Relaxed structures: Ga3W on amorphous SiO2

The learned potential PET-MAD made the oxide and the electrode by melting and quenching. DFT then relaxed the atoms toward forces of 0.1 eV/Å.

A periodic stack of oxide and electrode (Ga50O68Si34W17), relaxed in r2SCAN:
169
Lattice="10.5 0 0 0 10.5 0 0 0 25.2776" pbc="T T T"
Si 6.312 0.092 0.026
Si 6.201 5.373 0.326
O 8.598 3.166 0.508
Si 3.45 6.508 0.466
O 2.609 5.169 0.882
O 4.974 6.228 0.87
Si 10.467 7.665 0.937
O 4.984 10.355 0.93
O 7.579 0.037 1.011
Si 3.643 0.806 0.95
O 0.245 6.073 1.036
O 8.849 7.838 0.984
O 0.543 3.402 1.32
O 3.026 7.832 1.26
O 2.357 10.399 1.298
O 7.385 5.549 1.424
Si 1.182 4.889 1.593
Si 9.548 2.91 1.793
Si 8.019 6.905 2.017
O 3.761 1.967 2.089
O 0.722 8.514 2.117
Si 2.281 8.993 2.077
O 9.408 1.35 2.318
Si 7.914 0.658 2.462
O 6.964 1.936 2.713
O 6.832 7.759 2.696
O 9.061 3.888 2.984
O 9.162 6.617 3.115
O 1.258 4.947 3.214
O 5.256 3.799 3.416
O 3.066 9.306 3.483
Si 4.066 2.626 3.554
O 7.575 10.081 3.647
O 3.089 6.804 3.884
Si 6.364 2.701 4.003
Si 6.941 8.617 4.062
O 2.682 3.024 4.293
O 5.101 1.739 4.526
Si 3.777 8.213 4.469
Si 9.052 3.913 4.602
Si 1.479 4.078 4.572
O 5.38 8.542 4.633
Si 9.31 6.865 4.695
O 7.625 3.14 4.956
O 0.061 3.353 4.99
O 0.373 7.271 5.001
O 8.097 7.935 5.037
Si 1.952 6.784 5.13
O 8.963 5.385 5.292
O 1.886 5.238 5.657
O 2.868 7.988 5.864
Ga 1.32 10.267 7.621
Ga 6.054 5.728 7.702
Ga 4.647 3.591 7.919
Ga 2.345 2.469 8.18
Ga 9.354 0.09 8.337
Ga 6.57 8.097 8.32
Ga 8.31 2.328 8.374
Ga 8.44 4.968 8.38
Ga 9.238 7.785 8.429
Ga 0.194 3.592 8.712
Ga 1.45 7.92 8.673
Ga 5.631 10.069 9.53
Ga 2.993 0.391 9.632
Ga 6.055 2.26 9.634
Ga 10.371 5.869 9.994
Ga 5.25 5.069 10.204
Ga 2.887 6.633 10.286
Ga 8.174 9.347 10.397
Ga 10.224 1.584 10.504
Ga 0.717 9.417 10.621
Ga 3.399 2.85 10.704
W 7.651 6.425 10.671
Ga 5.323 7.619 10.785
Ga 8.144 3.724 10.865
Ga 3.321 9.047 11.587
W 4.801 0.84 11.733
Ga 1.24 3.525 11.756
W 9.598 7.675 11.837
W 1.816 0.719 12.217
Ga 7.365 1.423 12.174
Ga 1.195 6.241 12.333
Ga 5.47 3.329 12.394
W 3.482 5.057 12.388
W 6.451 9.489 12.543
W 9.464 10.339 12.536
Ga 8.912 5.287 12.813
W 6.192 5.844 12.753
W 9.572 2.556 12.975
Ga 4.155 7.435 13.529
Ga 1.087 8.961 13.545
W 3.121 2.536 13.587
Ga 8.452 8.271 14.037
W 3.533 10.021 14.044
W 5.561 1.333 14.209
W 7.463 3.532 14.208
W 0.571 4.229 14.221
W 0.945 1.156 14.579
Ga 0.001 6.876 14.695
W 8.026 0.364 14.755
Ga 4.903 4.106 14.855
Ga 2.666 5.615 14.95
W 6.03 8.701 14.946
Ga 6.843 6.059 15.282
Ga 9.45 2.495 15.744
Ga 3.536 1.333 16.029
Ga 9.278 5.072 16.067
Ga 1.94 3.265 16.188
Ga 1.844 9.657 16.221
Ga 10.01 10.273 16.384
Ga 4.513 6.7 16.499
Ga 6.884 2.495 16.574
Ga 8.084 8.775 16.708
Ga 5.888 0.257 16.78
Ga 4.072 9.112 16.87
Ga 3.724 4.443 17.435
Ga 6.206 4.692 17.685
Ga 8.054 6.45 17.717
O 7.103 10.381 19.552
O 8.999 1.748 19.785
O 1.38 2.058 19.941
O 6.184 7.568 20.014
O 4.008 2.775 20.237
O 6.566 2.569 20.311
Si 7.544 1.275 20.382
O 1 5.944 20.463
Si 6.616 9.074 20.453
Si 10.362 2.13 20.582
O 5.413 5.01 20.712
Si 2.638 2.35 20.977
Si 5.327 3.391 20.969
O 10.184 3.658 21.17
Si 6.054 6.423 21.233
Si 0.91 4.669 21.541
O 5.605 9.805 21.547
O 7.786 8.87 21.612
O 10.46 0.986 21.7
Si 1.234 6.984 21.737
O 2.731 7.555 21.711
O 2.177 3.692 21.779
O 7.516 5.983 21.816
O 7.582 0.899 21.995
O 2.972 1.141 22.008
O 0.279 8.238 22.09
O 5.171 7.198 22.363
Si 6.961 9.971 22.524
O 5.153 3.138 22.581
O 0.948 5.736 22.796
Si 3.769 7.814 22.925
Si 10.388 0.774 23.276
Si 8.108 6.039 23.332
Si 2.877 0.359 23.428
O 7.541 3.174 23.376
O 3.602 9.39 23.383
Si 9.986 8.481 23.49
O 8.791 7.447 23.583
O 9.406 10.012 23.588
O 1.308 0.228 23.781
O 9.198 4.901 23.796
O 9.993 2.214 23.893
Si 6.047 2.938 23.916
O 6.633 9.598 24.054
Si 8.898 3.361 24.207
O 3.361 6.863 24.171
O 6.793 5.995 24.251
O 6.071 1.471 24.532
O 3.442 1.271 24.672
O 0.456 8.215 24.77
O 5.687 3.896 25.177

A periodic stack of oxide and electrode (Ga50O68Si34W17), relaxed in r2SCAN:
169
Lattice="10.5 0 0 0 10.5 0 0 0 27.0847" pbc="T T T"
O 6.833 7.725 0.083
O 5.272 5.577 0.358
Si 3.519 8.704 0.486
Si 5.154 4.022 0.783
O 6.678 3.481 0.898
O 9.351 4.183 0.877
Si 0.239 5.042 0.985
Si 5.853 6.912 1.068
O 7.192 10.164 1.155
O 1.562 4.147 1.271
O 4.604 7.891 1.372
O 2.804 9.777 1.445
Si 8.117 3.449 1.656
O 8.521 1.898 1.827
O 2.462 1.841 1.995
O 4.182 3.912 2.085
Si 2.627 3.423 2.248
O 0.033 6.07 2.216
Si 7.989 0.454 2.317
O 6.73 6.481 2.362
Si 2.564 0.352 2.609
O 9.233 10.018 2.709
O 7.836 4.168 3.09
O 1.22 10.455 3.384
O 7.019 0.695 3.586
Si 7.372 5.64 3.594
O 3.76 0.386 3.702
Si 10.296 6.555 3.737
O 2.283 3.805 3.778
O 0.144 8.113 3.834
Si 10.38 9.683 3.789
O 8.732 6.338 4.154
O 4.816 7.819 4.312
O 6.186 5.522 4.713
O 0.864 5.826 4.716
O 0.035 2.204 4.811
Si 2.101 4.834 5.007
Si 6.753 0.653 5.178
Si 4.91 6.411 5.184
Si 3.874 0.688 5.289
O 3.52 5.588 5.278
O 9.883 10.173 5.254
O 5.337 1.406 5.505
O 6.535 9.582 5.612
Si 5.163 8.703 5.677
Si 9.649 1.183 5.791
O 2.591 1.505 5.814
O 8.036 1.345 5.932
Si 1.208 2.342 6.001
O 3.972 9.741 6.045
O 1.663 3.876 6.259
O 5.236 7.303 6.561
O 0.157 1.579 7.056
Ga 1.453 9.416 8.359
Ga 7.291 7.249 8.93
Ga 9.82 8.057 8.938
Ga 7.018 4.704 9.213
Ga 5.269 0.417 9.321
Ga 4.854 2.81 9.331
Ga 9.333 3.742 9.414
Ga 2.407 1.132 9.563
Ga 4.673 6.662 9.698
Ga 8.004 9.817 9.818
Ga 10.448 10.409 10.325
Ga 1.459 7.27 10.386
Ga 3.203 9.021 10.353
Ga 9.569 5.906 10.715
W 5.759 8.829 10.671
Ga 8.772 1.793 10.912
Ga 0.917 3.08 10.906
Ga 2.704 5.059 10.859
W 5.171 4.514 11.241
Ga 6.095 1.806 11.483
Ga 6.921 6.75 11.561
W 3.37 2.496 11.927
Ga 1.966 0.27 12.046
W 7.602 4.188 11.97
Ga 10.008 8.273 12.034
W 4.2 7.216 12.406
Ga 7.394 10.048 12.439
W 4.489 10.249 12.459
W 1.101 6.101 12.77
W 10.058 0.292 13.015
Ga 9.959 3.988 13.102
W 8.752 6.269 13.3
W 2.006 8.409 13.257
Ga 3.337 4.675 13.42
W 8.087 1.989 13.476
W 1.178 2.267 13.58
W 5.474 3.023 13.74
Ga 5.951 5.584 13.757
W 6.199 8.16 13.779
Ga 8.844 8.81 14.284
W 5.963 0.544 14.474
Ga 3.479 1.367 14.482
Ga 3.977 9.114 14.935
Ga 7.706 4.204 15.024
W 2.729 6.719 15.036
Ga 0.056 6.651 15.19
Ga 1.004 10.448 15.161
Ga 1.55 4.287 15.48
Ga 8.549 0.51 15.55
Ga 9.916 2.607 15.671
W 7.837 6.791 15.674
Ga 4.231 4.435 15.9
Ga 5.187 6.925 16.177
Ga 6.753 9.224 16.249
Ga 5.818 2.582 16.478
Ga 2.029 2.099 16.759
Ga 1.249 8.606 16.878
Ga 9.389 5.222 17.407
Ga 9.194 8.429 17.425
Ga 3.19 10.251 17.421
Ga 1.406 5.962 17.641
Ga 5.554 0.424 17.731
Ga 8.263 2.814 17.79
Ga 6.643 4.953 17.756
Ga 3.44 7.547 18.005
Ga 8.279 0.218 18.187
Ga 6.619 7.541 18.605
O 10.49 7.98 20.003
O 0.889 2.575 20.576
O 0.399 5.342 20.804
O 1.595 10.346 20.871
Si 0.563 9.074 21.124
Si 10.395 6.824 21.212
Si 0.287 3.844 21.44
Si 1.526 1.38 21.52
O 9.242 3.515 21.694
O 9.711 9.734 21.729
O 8.917 6.691 21.879
O 2.876 2.104 22.11
O 0.904 7.788 22.139
O 6.696 3.388 22.361
O 3.747 7.427 22.45
O 8.338 1.176 22.626
Si 8.187 2.765 22.643
O 6.55 7.844 22.563
O 0.514 1.204 22.789
O 1.123 3.896 22.84
O 3.537 4.797 22.847
Si 9.665 0.314 22.92
Si 2.663 3.433 23.079
Si 7.857 7.009 23.069
Si 5.089 7.946 23.266
Si 3.488 6.244 23.6
O 7.232 5.676 23.712
Si 6.823 4.145 23.836
O 4.894 9.445 23.824
O 8.204 3.315 24.203
O 8.608 7.792 24.255
O 4.837 6.768 24.418
O 9.688 10.169 24.377
O 3.03 2.962 24.578
O 2.252 6.255 24.65
O 5.55 3.837 24.743
O 4.95 1.241 25.046
Si 9.583 8.742 25.116
Si 5.167 10.164 25.243
Si 4.472 2.75 25.276
O 0.53 8.082 25.277
O 6.699 9.904 25.682
Si 1.466 6.935 25.907
O 4.199 9.544 26.37
O 8.981 9.031 26.589
O 0.547 5.848 26.694
O 4.337 3.092 26.834
O 2.475 7.635 26.958
Si 7.421 9.212 26.952

A periodic stack of oxide and electrode (Ga50O68Si34W17), relaxed in r2SCAN:
169
Lattice="10.5 0 0 0 10.5 0 0 0 27.8802" pbc="T T T"
O 7.516 8.485 0.628
Si 8.898 7.637 0.75
Si 6.031 9.019 0.922
O 2.508 0.363 0.984
O 9.886 8.73 1.368
Si 5.13 1.463 1.458
O 5.906 0.045 1.554
O 9.127 6.3 1.666
O 5.511 7.89 1.931
O 5.765 2.902 1.983
O 0.321 0.427 2.133
O 1.282 6.148 2.223
O 3.477 4.511 2.272
Si 1.895 0.77 2.468
O 3.843 1.749 2.528
Si 9.855 9.759 2.594
Si 10.254 5.749 2.721
Si 4.394 3.304 2.854
O 10.22 4.136 2.896
Si 2.652 5.736 3.01
O 8.395 10.354 3.068
O 1.485 2.212 3.182
O 3.686 6.931 3.331
Si 5.201 7.491 3.439
O 2.47 10.166 3.539
Si 0.147 2.884 3.848
O 10.443 9.019 3.904
O 9.27 2.061 4.111
O 6.208 6.42 4.173
O 9.883 6.361 4.168
O 5.4 8.84 4.324
Si 8.308 0.786 4.423
O 4.617 3.604 4.401
O 2.125 5.282 4.443
O 6.756 1.183 4.801
Si 2.748 10.158 5.144
O 3.878 0.854 5.269
O 0.696 3.3 5.332
Si 10.342 9.44 5.464
O 9.053 10.44 5.622
Si 5.426 1.076 5.801
Si 1.591 4.574 5.772
Si 6.548 6.259 5.784
Si 9.757 6.508 5.77
O 1.253 10.191 5.839
Si 5.116 8.844 5.939
O 3.477 8.896 5.921
Si 4.591 3.84 6.016
O 8.159 6.15 6.086
O 10.057 8.042 6.248
O 5.679 5.001 6.328
O 0.467 5.59 6.442
O 3.035 4.164 6.493
O 5.873 7.553 6.541
O 5.26 2.472 6.611
O 5.706 10.195 6.628
Ga 2.234 1.598 9.16
Ga 9.853 5.356 9.42
Ga 4.217 3.399 9.477
Ga 10.21 2.793 9.794
Ga 8.222 1.14 10
Ga 0.122 0.029 10.092
Ga 2.446 7.796 10.248
Ga 9.756 7.917 10.222
Ga 5.748 1.628 10.412
Ga 4.015 5.709 10.646
Ga 7.291 8.984 10.643
Ga 2.963 10.174 10.832
Ga 1.976 3.646 10.885
Ga 4.873 8.341 11.206
Ga 1.09 6.032 11.53
Ga 8.833 5.354 11.756
Ga 6.452 6.258 12.003
W 3.717 1.892 12.124
Ga 8.95 2.598 12.108
W 1.091 1.453 12.247
Ga 5.354 4.024 12.31
W 0.867 8.909 12.352
Ga 9.187 0.101 12.625
Ga 5.621 0.197 12.787
Ga 8.691 8.157 12.928
W 2.901 7.304 13.204
W 2.698 4.638 13.342
Ga 0.183 3.617 13.726
W 3.117 10.135 13.711
W 5.838 8.278 13.818
W 7.902 4.132 13.905
W 10.396 6.319 13.887
Ga 7.524 1.482 14.226
W 5.104 2.424 14.332
W 5.095 5.817 14.441
Ga 0.529 0.39 14.517
Ga 2.487 2.114 14.517
Ga 7.801 6.6 14.809
Ga 1.118 8.431 14.902
Ga 8.194 9.707 15.364
W 1.846 5.856 15.47
W 5.106 10.384 15.51
Ga 3.745 7.931 15.569
Ga 3.763 4.022 15.871
Ga 9.478 1.837 16.015
Ga 6.535 4.081 16.026
W 9.37 4.525 15.965
Ga 1.263 3.338 16.391
W 6.243 8.187 16.367
Ga 2.56 10.487 16.417
W 9.849 7.259 16.451
W 10.469 9.853 16.83
Ga 5.315 2.094 17.107
Ga 5.163 5.958 17.358
Ga 7.787 6.027 17.716
Ga 1.669 7.992 17.741
Ga 8.358 8.778 18.04
Ga 0.416 5.594 18.125
Ga 6.326 10.349 18.057
Ga 4.162 8.434 18.211
Ga 8.702 0.944 18.326
Ga 2.95 5.263 18.256
Ga 1.02 1.135 18.416
Ga 3.01 2.808 18.55
Ga 9.771 3.281 18.522
Ga 7.143 3.62 18.577
Ga 3.902 0.445 18.712
O 8.759 8.746 20.295
O 1.201 8.107 20.942
O 6.733 7.232 21.143
Si 10.223 8.727 21.176
O 10.472 10.316 21.343
O 4.001 7.823 21.441
O 2.371 5.852 21.59
Si 7.9 8.247 21.646
O 4.931 5.361 21.819
Si 2.423 7.455 21.802
Si 5.32 6.943 21.923
O 0.641 2.168 22.252
O 9.381 7.895 22.346
O 2.936 3.499 22.454
Si 3.472 5.014 22.457
Si 0.149 0.691 22.67
O 7.17 9.214 22.749
Si 1.511 3.181 23.172
O 2.185 7.751 23.389
O 0.676 4.536 23.537
O 5.622 7.311 23.477
O 9.349 0.618 23.694
O 1.101 10.417 23.779
O 3.523 5.605 23.98
Si 6.475 8.55 24.089
O 1.83 2.457 24.572
Si 2.734 6.867 24.656
O 9.585 6.207 24.846
O 5.452 9.508 24.904
Si 10.341 10.451 24.857
Si 0.342 5.188 25.005
O 7.611 7.97 25.083
O 9.98 8.976 25.38
O 1.546 6.166 25.505
Si 9.111 7.597 25.566
O 3.576 7.815 25.654
O 0.059 1.088 26.003
Si 0.994 2.441 25.959
O 0.205 3.883 26.013
Si 4.348 9.181 26.073
O 3.28 10.392 26.318
O 2.104 2.243 27.108
O 9.223 7.206 27.122
Si 3.074 1.004 27.499
O 5.15 8.968 27.456
O 4.555 1.604 27.834
